Relaxed surfaces of NaY2Al7C7 (R3m)

Miller indices refer to the conventional cell with roughly a = 3.4 Å, c = 65.1 Å. A slab's termination, or an adsorbate's site, needn't be the most stable one. Unless it was free, the lattice is the bulk crystal's, which may come from another functional.

A (0001) slab (7 Al, 7 C, 1 Na and 2 Y atoms), relaxed in r2SCAN with the first 9 atoms held:
17
Lattice="3.4218 0 0 -1.7109 2.9634 0 0 0 34.5652" pbc="T T F"
Y 1.711 0.988 11.991
C 0 0 13.67
Al 0 1.976 14.315
Al 0 0 16.223
C 0 1.976 16.324
Al 0 1.976 18.315
C 0 0 19.073
Y 1.711 0.988 20.623
C 0 1.976 22.307
Al 0 1.976 7.502
C 0 0 7.662
Al 0 0 9.655
C 0 1.976 10.496
Al 0 0 22.937
Al 0 1.976 24.707
C 0 0 25
Na 1.711 0.988 26.864

A (11-20) slab (42 Al, 42 C, 6 Na and 12 Y atoms), relaxed in r2SCAN with the first 34 atoms held:
102
Lattice="5.9267 0 0 1.9756 21.9191 0 0 0 23.8545" pbc="T T F"
C 3.951 0.033 11.072
Al 3.951 2.024 11.072
C 1.976 2.782 11.072
Y 5.927 4.332 11.072
C 3.951 6.016 11.072
Al 1.976 6.667 11.072
Al 3.951 8.453 11.072
C 1.976 8.719 11.072
Na 5.927 10.624 11.072
C 3.951 13.278 11.072
Al 5.927 13.41 11.072
Al 3.951 15.301 11.072
C 5.927 16.06 11.072
Y 1.976 17.62 11.072
C 3.951 19.298 11.072
Al 5.927 19.943 11.072
Al 3.951 21.851 11.072
C 0.988 0.033 12.783
Al 0.988 2.024 12.783
C 4.939 2.782 12.783
Y 2.963 4.332 12.783
C 0.988 6.016 12.783
Al 4.939 6.667 12.783
Al 0.988 8.453 12.783
C 4.939 8.719 12.783
Na 2.963 10.624 12.783
C 6.914 13.278 12.783
Al 2.963 13.41 12.783
Al 6.914 15.301 12.783
C 2.963 16.06 12.783
Y 4.939 17.62 12.783
C 6.914 19.298 12.783
Al 2.963 19.943 12.783
Al 6.914 21.851 12.783
Na 2.434 11.139 6.89
Y 5.92 4.272 7.598
C 2.085 8.712 7.616
Y 1.962 17.631 7.619
C 3.821 0.018 7.68
C 1.864 2.852 7.727
C 4.001 13.204 7.715
Al 3.533 1.903 7.793
C 3.977 6.175 7.809
Al 2.057 6.763 7.783
Al 5.883 13.746 7.836
C 5.883 15.805 7.802
C 3.899 19.438 7.777
Al 3.873 21.534 7.76
Al 3.953 8.247 7.871
Al 3.952 15.15 7.876
Al 5.8 20.049 7.913
Na 5.182 11.022 8.327
Y 2.978 4.406 9.219
Y 4.925 17.599 9.211
Al 4.906 0.304 9.327
Al 1.031 2.027 9.333
C 4.91 2.625 9.255
C 0.981 5.83 9.284
Al 1.122 8.74 9.31
C 2.912 16.172 9.285
C 6.919 19.094 9.284
C 0.906 0.015 9.39
Al 5.077 6.663 9.413
C 5.077 8.732 9.399
Al 2.974 13.087 9.405
C 6.96 13.235 9.375
Al 6.988 15.308 9.434
Al 2.861 19.935 9.438
Al 2.114 6.663 14.441
Al 5.937 13.087 14.449
Al 4.025 15.308 14.42
Al 5.825 19.935 14.416
C 3.869 0.015 14.464
Al 1.942 0.304 14.528
Al 3.994 2.027 14.522
C 2.114 8.732 14.455
Al 4.086 8.74 14.545
C 3.997 13.235 14.479
C 1.947 2.625 14.6
Y 5.941 4.406 14.635
C 3.945 5.83 14.571
C 5.875 16.172 14.57
Y 1.962 17.599 14.643
C 3.956 19.094 14.57
Na 2.219 11.022 15.527
Al 2.836 20.049 15.941
C 1.014 6.175 16.045
Al 0.99 8.247 15.984
Al 2.92 13.746 16.019
Al 6.916 15.15 15.978
Al 0.57 1.903 16.062
C 4.828 2.852 16.128
Al 5.02 6.763 16.072
C 6.964 13.204 16.139
C 2.919 15.805 16.052
C 6.862 19.438 16.077
Al 6.837 21.534 16.094
C 0.857 0.018 16.174
C 5.049 8.712 16.239
Y 4.925 17.631 16.235
Y 2.957 4.272 16.256
Na 5.397 11.139 16.964

A (01-12) slab (28 Al, 28 C, 4 Na and 8 Y atoms), relaxed in r2SCAN with the first 30 atoms held:
68
Lattice="3.4218 0 0 0 22.0079 0 0 0 29.0467" pbc="T T F"
C 0 15.463 11.835
Al 1.711 6.019 11.976
C 1.711 8.063 12.16
Al 0 19.331 12.183
C 0 21.332 12.364
Al 0 1.307 12.543
C 0 5.282 12.901
Y 1.711 16.928 12.959
Al 0 7.71 13.12
C 0 12.515 13.553
Y 1.711 3.516 13.734
Al 0 14.53 13.734
C 0 18.511 14.093
Na 1.711 9.783 14.298
Al 0 21.053 14.322
Al 1.711 12.558 14.548
C 0 1.884 14.578
C 1.711 15.197 14.786
Al 0 5.753 14.927
C 0 7.797 15.111
Al 1.711 19.065 15.135
C 1.711 21.066 15.315
Al 1.711 1.041 15.494
C 1.711 5.016 15.852
Y 0 16.662 15.91
Al 1.711 7.444 16.071
C 1.711 12.249 16.504
Y 0 3.25 16.685
Al 1.711 14.264 16.686
C 1.711 18.245 17.045
Na 1.711 9.38 7.721
C 0 13.027 7.951
Al 0 14.922 8.224
Al 1.711 12.759 8.74
C 1.711 15.865 8.948
C 0 8.228 9.222
Al 0 6.281 9.259
Y 0 17.294 9.92
C 1.711 5.458 9.958
Al 1.711 8.004 10.166
Y 0 3.672 10.736
C 1.711 12.769 10.712
Al 1.711 14.811 10.77
Na 0 10.124 11.079
C 1.711 18.946 11.192
Al 1.711 21.038 11.489
Al 0 12.838 11.622
C 1.711 2.2 11.717
Al 0 12.632 17.316
Al 1.711 20.786 17.26
Na 0 9.488 17.399
C 1.711 1.657 17.605
C 0 14.724 17.703
Al 1.711 5.369 17.831
C 1.711 7.454 18.13
Al 0 18.787 18.072
C 0 20.805 18.214
Al 0 0.797 18.42
C 0 4.778 18.789
Al 0 6.874 18.853
Y 1.711 16.307 18.908
Y 1.711 3.034 19.704
C 0 17.839 19.957
Al 0 20.666 20.19
C 0 1.301 20.492
Al 1.711 18.636 20.723
Al 1.711 0.44 21.13
C 1.711 20.521 21.088

A (10-11) slab (28 Al, 28 C, 4 Na and 8 Y atoms), relaxed in r2SCAN with the first 27 atoms held:
68
Lattice="3.4218 0 0 -1.7109 21.9413 0 0 0 28.6097" pbc="T T F"
Al 0 2.111 11.899
C 0 0.122 11.988
Al 1.711 20.056 12.079
C 1.711 16.177 12.253
Al 1.711 13.53 12.373
Na 1.711 10.747 12.498
Y 1.711 4.461 12.781
Y 0 17.78 13.17
C 0 8.888 13.571
Al 0 6.838 13.663
C 0 2.957 13.838
Al 0 0.11 13.966
C 1.711 19.501 14.081
Al 1.711 15.508 14.261
C 1.711 13.487 14.352
Al 1.711 8.667 14.569
C 1.711 6.232 14.679
C 1.711 0.256 14.949
Al 1.711 2.245 14.859
Al 0 20.19 15.039
C 0 16.311 15.214
Al 0 13.663 15.333
Na 0 10.88 15.459
Y 0 4.594 15.742
Y 1.711 17.913 16.13
C 1.711 9.022 16.531
Al 1.711 6.972 16.623
Na 0 11.44 7.293
C 0 8.776 7.982
Al 0 6.817 8.206
C 1.711 13.107 8.63
Al 1.711 15.044 8.723
C 1.711 5.873 8.815
Al 1.711 8.969 8.821
C 0 16.095 9.335
Al 0 13.057 9.585
Y 0 4.247 9.759
Y 1.711 17.681 10.1
Al 1.711 6.689 10.707
C 1.711 8.732 10.757
C 1.711 2.847 10.975
C 0 19.513 11.157
Al 0 21.696 11.152
Al 0 15.373 11.299
C 0 13.363 11.511
Al 0 8.577 11.6
C 0 6.051 11.744
Al 1.711 0.382 16.908
C 1.711 3.113 16.882
Al 0 15.768 17.149
C 0 19.519 17.11
C 0 13.652 17.416
Al 0 8.59 17.471
C 0 6.473 17.645
Al 0 2.431 17.833
C 0 0.398 17.86
Al 1.711 20.32 17.98
Na 1.711 11.311 18.129
Al 1.711 14.248 18.122
C 1.711 16.323 18.133
Y 1.711 4.863 18.776
Y 0 18.024 19.152
Al 0 0.489 19.842
C 0 3.251 19.778
C 1.711 19.689 20.009
Al 1.711 2.447 20.508
C 1.711 0.534 20.747
Al 0 20.554 20.674
